Relaxed crystal structures

Ba2ZnTeO6 (Fm-3m), relaxed in r2SCANh:
{"group": "Fm-3m", "cell": {"a": 8.126}, "sites": [["Ba", "8c", 0.25, 0.25, 0.25], ["Zn", "4a", 0, 0, 0], ["Te", "4b", 0.5, 0.5, 0.5], ["O", "24e", 0.2624, 0, 0]]}

Ba2ZnTeO6 (C2/m), relaxed in r2SCANh:
{"group": "C2/m", "cell": {"a": 10.08, "b": 5.819, "c": 10.141, "beta": 109.66}, "sites": [["Ba", "4i", 0.1287, 0, 0.384], ["Ba", "4i", 0.2773, 0, 0.8429], ["Zn", "4i", 0.4069, 0, 0.2089], ["Te", "2a", 0, 0, 0], ["Te", "2d", 0, 0.5, 0.5], ["O", "4i", 0.6154, 0, 0.3834], ["O", "8j", 0.3843, 0.2285, 0.3774], ["O", "4i", 0.8001, 0, 0.8999], ["O", "8j", 0.5246, 0.2682, 0.8757]]}

ZnSn(BO3)2 (R-3), relaxed in r2SCANh:
{"group": "R-3", "cell": {"a": 4.713, "c": 14.906}, "sites": [["Zn", "3a", 0, 0, 0], ["Sn", "3b", 0, 0, 0.5], ["B", "6c", 0, 0, 0.2483], ["O", "18f", 0.0052, 0.2939, 0.2482]]}

Zn2ScSbO6 (R3), relaxed in r2SCANh:
{"group": "R3", "cell": {"a": 5.215, "c": 14.001}, "sites": [["Zn", "3a", 0, 0, 0], ["Zn", "3a", 0, 0, 0.4949], ["Sc", "3a", 0, 0, 0.2171], ["Sb", "3a", 0, 0, 0.7123], ["O", "9b", 0.0328, 0.339, 0.7843], ["O", "9b", 0.0421, 0.6779, 0.2891]]}
